Relaxed surfaces of Nb3Se3S (P63/m)

Miller indices refer to the conventional cell with roughly a = 10.0 Å, c = 3.4 Å. A slab's termination, or an adsorbate's site, needn't be the most stable one. Unless it was free, the lattice is the bulk crystal's, which may come from another functional.

A (10-10) slab with NbSSe beyond the crystal's formula (Nb10S4Se10), relaxed in r2SCAN+rVV10:
24
Lattice="3.4128 0 0 0 9.9021 0 0 0 27.1418" pbc="T T F"
Se 2.56 1.863 7.393
S 0.853 4.914 7.818
Se 0.853 8.545 7.851
Nb 2.56 6.692 8.431
Nb 0.853 1.12 9.2
Nb 2.56 3.599 9.262
Nb 0.853 7.856 10.406
S 2.56 9.792 10.704
Se 2.56 5.95 10.872
Se 0.853 2.899 11.077
Nb 0.853 0.609 12.557
Se 0.853 7.987 13.154
Se 2.56 1.915 13.987
Nb 2.56 9.293 14.585
Se 2.56 7.003 16.065
Se 0.853 3.952 16.27
S 0.853 0.11 16.437
Nb 2.56 2.046 16.735
Nb 0.853 6.303 17.879
Nb 2.56 8.782 17.941
Nb 0.853 3.21 18.71
Se 2.56 1.357 19.29
S 2.56 4.988 19.324
Se 0.853 8.039 19.749

A (10-10) slab with Nb2S2Se2 beyond the crystal's formula (Nb8S4Se8), relaxed in r2SCAN+rVV10:
20
Lattice="3.4128 0 0 0 9.9021 0 0 0 29.0724" pbc="T T F"
S 2.56 0.798 7.555
Nb 0.853 0.669 9.204
Se 0.853 8.142 9.774
Se 2.56 1.945 10.717
Nb 2.56 9.289 11.396
Se 2.56 6.868 12.646
Se 0.853 3.845 13.127
S 0.853 0.008 13.157
Nb 2.56 1.946 13.47
Nb 0.853 6.258 14.484
Nb 2.56 8.595 14.589
Nb 0.853 3.005 15.603
Se 2.56 1.106 15.946
S 2.56 4.943 15.916
Se 0.853 7.986 16.427
Nb 0.853 5.564 17.676
Se 0.853 3.006 18.355
Se 2.56 6.711 19.299
Nb 2.56 4.282 19.869
S 0.853 4.153 21.517
